Relaxed crystal structures

CsHgBrCl2 (I4/mcm), relaxed in r2SCAN+rVV10:
{"group": "I4/mcm", "cell": {"a": 7.537, "c": 11.213}, "sites": [["Cs", "4a", 0, 0, 0.25], ["Hg", "4d", 0, 0.5, 0], ["Br", "4b", 0, 0.5, 0.25], ["Cl", "8h", 0.2323, 0.7323, 0]]}

CsTl4Br5 (P4/mmm), relaxed in r2SCAN+rVV10:
{"group": "P4/mmm", "cell": {"a": 4.007, "c": 20.055}, "sites": [["Cs", "1a", 0, 0, 0], ["Tl", "2g", 0, 0, 0.2084], ["Tl", "2g", 0, 0, 0.4027], ["Br", "2h", 0.5, 0.5, 0.1111], ["Br", "2h", 0.5, 0.5, 0.3055], ["Br", "1d", 0.5, 0.5, 0.5]]}

Cs2AuInCl6 (I4/mmm), relaxed in r2SCAN+rVV10:
{"group": "I4/mmm", "cell": {"a": 7.709, "c": 10.01}, "sites": [["Cs", "4d", 0, 0.5, 0.25], ["Au", "2a", 0, 0, 0], ["In", "2b", 0, 0, 0.5], ["Cl", "4e", 0, 0, 0.2343], ["Cl", "8h", 0.273, 0.273, 0]]}

Cs2CuInCl6 (I4/mmm), relaxed in r2SCAN+rVV10:
{"group": "I4/mmm", "cell": {"a": 7.288, "c": 9.914}, "sites": [["Cs", "4d", 0, 0.5, 0.25], ["Cu", "2a", 0, 0, 0], ["In", "2b", 0, 0, 0.5], ["Cl", "4e", 0, 0, 0.2367], ["Cl", "8h", 0.2547, 0.2547, 0]]}

Cs2CuInCl6 (Imm2), relaxed in r2SCAN+rVV10:
{"group": "Imm2", "cell": {"a": 7.454, "b": 9.584, "c": 7.592}, "sites": [["Cs", "4d", 0, 0.2526, 0.497], ["Cu", "2a", 0, 0, 0.0714], ["In", "2b", 0, 0.5, 0.0049], ["Cl", "4d", 0, 0.2279, 0.9858], ["Cl", "4c", 0.2623, 0, 0.2588], ["Cl", "4c", 0.2609, 0, 0.7289]]}

Cs2CuGaCl6 (R3m), relaxed in r2SCAN+rVV10:
{"group": "R3m", "cell": {"a": 7.145, "c": 18.218}, "sites": [["Cs", "3a", 0, 0, 0.25], ["Cs", "3a", 0, 0, 0.7633], ["Ga", "3a", 0, 0, 0.0155], ["Cu", "3a", 0, 0, 0.5841], ["Cl", "9b", 0.1594, 0.8406, 0.0774], ["Cl", "9b", 0.8456, 0.1544, 0.9217]]}

Cs2CuGaCl6 (Imm2), relaxed in r2SCAN+rVV10:
{"group": "Imm2", "cell": {"a": 7.317, "b": 9.225, "c": 7.644}, "sites": [["Cs", "4d", 0, 0.257, 0.497], ["Cu", "2a", 0, 0, 0.0927], ["Ga", "2b", 0, 0.5, 0.0075], ["Cl", "4d", 0, 0.2284, 0.9832], ["Cl", "4c", 0.2713, 0, 0.2725], ["Cl", "4c", 0.2721, 0, 0.711]]}

CsTl4I5 (P4/mmm), relaxed in r2SCAN+rVV10:
{"group": "P4/mmm", "cell": {"a": 4.249, "c": 21.325}, "sites": [["Cs", "1a", 0, 0, 0], ["Tl", "2g", 0, 0, 0.2085], ["Tl", "2g", 0, 0, 0.4028], ["I", "2h", 0.5, 0.5, 0.1117], ["I", "2h", 0.5, 0.5, 0.3056], ["I", "1d", 0.5, 0.5, 0.5]]}

CsIn4I5 (R-3m), relaxed in r2SCAN+rVV10:
{"group": "R-3m", "cell": {"a": 4.987, "c": 60.777}, "sites": [["Cs", "3a", 0, 0, 0], ["In", "6c", 0, 0, 0.198], ["In", "6c", 0, 0, 0.4058], ["I", "3b", 0, 0, 0.5], ["I", "6c", 0, 0, 0.104], ["I", "6c", 0, 0, 0.2931]]}

CsTl4I5 (Cmmm), relaxed in r2SCAN+rVV10:
{"group": "Cmmm", "cell": {"a": 5.617, "b": 31.969, "c": 4.488}, "sites": [["Cs", "2a", 0, 0, 0], ["I", "2c", 0.5, 0, 0.5], ["Tl", "4i", 0, 0.4052, 0], ["I", "4j", 0, 0.1034, 0.5], ["Tl", "4j", 0, 0.2077, 0.5], ["I", "4i", 0, 0.3014, 0]]}

CsTl4I5 (P4/m), relaxed in r2SCAN+rVV10:
{"group": "P4/m", "cell": {"a": 9.521, "c": 4.252}, "sites": [["Cs", "1a", 0, 0, 0], ["Tl", "4j", 0.4042, 0.2027, 0], ["I", "4k", 0.1059, 0.3135, 0.5], ["I", "1d", 0.5, 0.5, 0.5]]}
